Relaxed crystal structures

NaLuO2 (I41/amd), relaxed in r2SCAN+rVV10:
{"group": "I4_1/amd", "origin": 1, "cell": {"a": 4.512, "c": 9.853}, "sites": [["Lu", "4a", 0, 0, 0], ["Na", "4b", 0, 0, 0.5], ["O", "8e", 0, 0, 0.2252]]}

NaHfON (R3m), relaxed in r2SCAN+rVV10:
{"group": "R3m", "cell": {"a": 3.216, "c": 16.612}, "sites": [["Hf", "3a", 0, 0, 0], ["Na", "3a", 0, 0, 0.5035], ["N", "3a", 0, 0, 0.2737], ["O", "3a", 0, 0, 0.7415]]}

NaHfON (P2/m), relaxed in r2SCAN+rVV10:
{"group": "P2/m", "cell": {"a": 5.559, "b": 3.224, "c": 5.831, "beta": 108.07}, "sites": [["Hf", "1a", 0, 0, 0], ["Hf", "1e", 0.5, 0.5, 0], ["Na", "1f", 0, 0.5, 0.5], ["Na", "1g", 0.5, 0, 0.5], ["N", "2m", 0.7369, 0, 0.1968], ["O", "2n", 0.2276, 0.5, 0.2021]]}

NaHfON (P21/m), relaxed in r2SCAN+rVV10:
{"group": "P2_1/m", "cell": {"a": 5.589, "b": 3.222, "c": 5.836, "beta": 108.65}, "sites": [["Hf", "2e", 0.2338, 0.25, 0.9911], ["Na", "2e", 0.7482, 0.25, 0.4988], ["N", "2e", 0.983, 0.25, 0.1987], ["O", "2e", 0.5135, 0.25, 0.7993]]}

NaHfON (R-3m), relaxed in r2SCAN+rVV10:
{"group": "R-3m", "cell": {"a": 3.216, "c": 33.222}, "sites": [["Na", "3a", 0, 0, 0], ["Na", "3b", 0, 0, 0.5], ["Hf", "6c", 0, 0, 0.2512], ["N", "6c", 0, 0, 0.3859], ["O", "6c", 0, 0, 0.1199]]}

NaLuO2 (C2/c), relaxed in r2SCAN+rVV10:
{"group": "C2/c", "cell": {"a": 6.515, "b": 12.891, "c": 5.873, "beta": 124.98}, "sites": [["Lu", "4e", 0, 0.0567, 0.25], ["Lu", "4e", 0, 0.3172, 0.25], ["Na", "4e", 0, 0.5699, 0.25], ["Na", "4e", 0, 0.8056, 0.25], ["O", "8f", 0.2322, 0.0619, 0.7136], ["O", "8f", 0.2547, 0.3134, 0.7119]]}

NaLuO2 (Fd-3m), relaxed in r2SCAN+rVV10:
{"group": "Fd-3m", "origin": 2, "cell": {"a": 9.363}, "sites": [["Lu", "16d", 0.5, 0.5, 0.5], ["Na", "16c", 0, 0, 0], ["O", "32e", 0.2619, 0.2619, 0.2619]]}
